Relaxed surfaces of TePoPb2 (R-3m)

Miller indices refer to the conventional cell with roughly a = 4.6 Å, c = 22.7 Å. A slab's termination, or an adsorbate's site, needn't be the most stable one. Unless it was free, the lattice is the bulk crystal's, which may come from another functional.

A (10-14) slab (10 Pb, 5 Po and 5 Te atoms), relaxed in r2SCAN+rVV10:
20
Lattice="4.6342 0 0 0 9.2698 0 0 0 27.5808" pbc="T T F"
Po 2.317 2.307 7.174
Te 2.317 6.946 7.26
Pb 0 0.035 7.427
Pb 0 4.754 7.405
Pb 2.317 2.293 10.387
Pb 2.317 6.996 10.402
Po 0 4.627 10.535
Te 0 9.261 10.495
Pb 0 0.046 13.731
Te 2.317 2.317 13.79
Pb 0 4.587 13.85
Po 2.317 6.952 13.79
Po 0 0.006 17.046
Te 0 4.642 17.086
Pb 2.317 2.34 17.193
Pb 2.317 6.908 17.178
Pb 0 4.599 20.154
Pb 0 9.149 20.176
Te 2.317 6.958 20.321
Po 2.317 2.326 20.407

A (21-34) slab (16 Pb, 8 Po and 8 Te atoms), relaxed in r2SCAN+rVV10:
32
Lattice="8.0283 0 0 2.675 11.9656 0 0 0 24.7018" pbc="T T F"
Po 3.967 1.767 7.134
Te 9.338 7.759 7.262
Pb 2.679 4.825 7.544
Pb 8.125 10.794 7.512
Po 5.364 5.99 8.567
Te 10.691 11.946 8.637
Pb 6.471 2.862 8.726
Pb 3.746 8.874 8.779
Pb 2.747 1.26 9.962
Pb 8.171 7.213 10.016
Te 1.324 4.184 10.183
Po 6.67 10.161 10.179
Pb 4.006 5.412 11.436
Pb 9.43 11.366 11.442
Po 5.361 2.393 11.6
Te 2.68 8.376 11.602
Te 1.333 0.599 13.099
Po 6.68 6.581 13.102
Pb 8.035 3.562 13.266
Pb 5.286 9.574 13.26
Te 2.688 4.79 14.519
Po 8.045 10.779 14.523
Pb 3.87 1.762 14.686
Pb 9.293 7.714 14.739
Pb 0.267 0.1 15.923
Pb 5.569 6.112 15.976
Po 6.677 2.985 16.135
Te 4.025 8.994 16.064
Pb 1.333 4.149 17.158
Pb 6.591 10.146 17.19
Te 2.703 1.216 17.44
Po 8.074 7.207 17.568

A (10-17) slab (24 Pb, 12 Po and 12 Te atoms), relaxed in r2SCAN+rVV10:
48
Lattice="9.2684 0 0 -2.3171 12.0411 0 0 0 29.5573" pbc="T T F"
Po -0.03 7.208 7.236
Pb 2.002 5.009 8.039
Pb 7.231 4.98 8.054
Te 4.613 2.691 8.472
Te -0.004 2.754 8.479
Pb 2.479 0.569 9.282
Pb 6.779 0.615 9.255
Po 2.336 10.241 9.622
Po 6.924 10.278 9.602
Pb -0.07 8.109 10.231
Pb 4.693 8.165 10.561
Te 2.301 5.808 10.975
Te 6.955 5.782 10.999
Pb 4.604 3.607 11.425
Pb 0.026 3.582 11.624
Po 2.321 1.31 12.296
Po 6.943 1.335 12.28
Pb 6.939 11.025 12.659
Pb 2.339 11.006 12.838
Te 4.646 8.857 13.504
Te -0.02 8.935 13.579
Pb 2.197 6.706 14.049
Pb 7.07 6.666 14.107
Po 0.016 4.415 14.803
Po 4.619 4.504 14.754
Pb 2.437 2.213 15.509
Pb 6.832 2.254 15.45
Te 2.337 12.026 15.978
Te -0.011 0.062 16.054
Pb -0.022 9.955 16.72
Pb 4.646 9.936 16.898
Po 2.314 7.61 17.261
Po 6.959 7.584 17.278
Pb 4.608 5.338 17.933
Pb 0.031 5.313 18.133
Te 2.333 3.112 18.582
Te 6.948 3.138 18.558
Pb -0.059 0.755 18.996
Pb 4.704 0.811 19.327
Po -0.018 10.72 19.935
Po 4.662 10.683 19.955
Pb 7.124 8.305 20.303
Pb 2.155 8.35 20.275
Te 0.021 6.229 21.086
Te 4.638 6.166 21.078
Pb 2.632 3.911 21.518
Pb 6.672 3.94 21.504
Po 4.665 1.712 22.322

A (10-11) slab (16 Pb, 8 Po and 8 Te atoms), relaxed in r2SCAN+rVV10:
32
Lattice="8.0283 0 0 2.675 8.874 0 0 0 30.2284" pbc="T T F"
Po 5.312 5.71 7.158
Pb 6.672 3.178 8.318
Pb 7.874 7.019 8.364
Te 8.023 0.039 9.14
Te 9.302 4.446 9.185
Pb 3.982 6.201 9.932
Pb 2.428 1.545 10.302
Po 5.325 3.241 11.147
Po 6.686 7.667 11.181
Pb 6.786 0.417 11.947
Pb 8.043 4.783 12.191
Te 1.388 2.006 13.126
Te 2.688 6.453 13.12
Pb 4.037 3.753 14.113
Pb 5.262 7.992 14.296
Po 5.329 0.827 15.063
Po 6.711 5.224 15.165
Pb 9.454 6.933 15.932
Pb 8.004 2.298 16.115
Te 2.625 4.045 17.102
Te 4 8.472 17.108
Pb 3.997 1.267 18.037
Pb 5.255 5.634 18.282
Po 8.03 7.258 19.047
Po 6.715 2.81 19.082
Pb 1.585 4.506 19.926
Pb 2.705 8.724 20.296
Te 2.739 1.605 21.043
Te 4.018 6.011 21.088
Pb 5.369 2.872 21.911
Pb 6.842 7.906 21.864
Po 6.729 0.341 23.071

A (11-20) slab (28 Pb, 14 Po and 14 Te atoms), relaxed in r2SCAN+rVV10:
56
Lattice="9.2698 0 0 -0.0027 13.1085 0 0 0 30.6398" pbc="T T F"
Po 4.617 0.001 7.154
Te 4.611 6.558 7.26
Pb 4.634 3.283 7.559
Pb 4.688 9.788 7.564
Po 2.187 9.83 9.416
Pb 2.553 0.022 9.523
Te 2.286 3.281 9.486
Po 7.028 3.283 9.494
Pb 2.568 6.528 9.537
Pb 6.669 6.569 9.522
Pb 6.706 13.07 9.494
Te 6.934 9.828 9.561
Pb 4.579 3.304 11.669
Pb 4.537 9.804 11.666
Te 9.259 0 11.841
Te 4.626 6.557 11.836
Po 9.242 6.552 11.829
Po 4.649 0 11.878
Pb 0.142 3.235 11.956
Pb 0.044 9.849 11.968
Pb 2.129 0.028 14.142
Po 6.936 3.274 14.112
Pb 2.201 6.523 14.14
Te 6.909 9.835 14.11
Te 2.353 3.274 14.177
Pb 7.034 6.578 14.206
Po 2.33 9.833 14.21
Pb 7.134 13.082 14.221
Pb 9.186 3.253 16.433
Pb 9.083 9.858 16.419
Po 4.618 13.107 16.43
Pb 4.75 3.309 16.5
Po 0.014 6.557 16.528
Te 4.597 6.558 16.462
Pb 4.822 9.804 16.498
Te 0.039 13.105 16.529
Pb 6.808 6.597 18.683
Pb 6.903 13.091 18.672
Te 2.324 3.275 18.804
Po 6.978 3.28 18.81
Po 2.301 9.831 18.762
Te 6.961 9.831 18.799
Pb 2.413 0.027 18.974
Pb 2.372 6.528 18.971
Te 0.016 0.004 21.079
Pb 0.281 3.262 21.118
Pb 4.382 3.304 21.102
Po 9.192 6.548 21.146
Pb 4.397 9.809 21.117
Pb 0.241 9.87 21.146
Po 4.763 0.002 21.224
Te 4.665 6.551 21.153
Pb 2.262 0.044 23.076
Pb 2.316 6.549 23.081
Te 2.34 3.273 23.379
Po 2.334 9.831 23.485
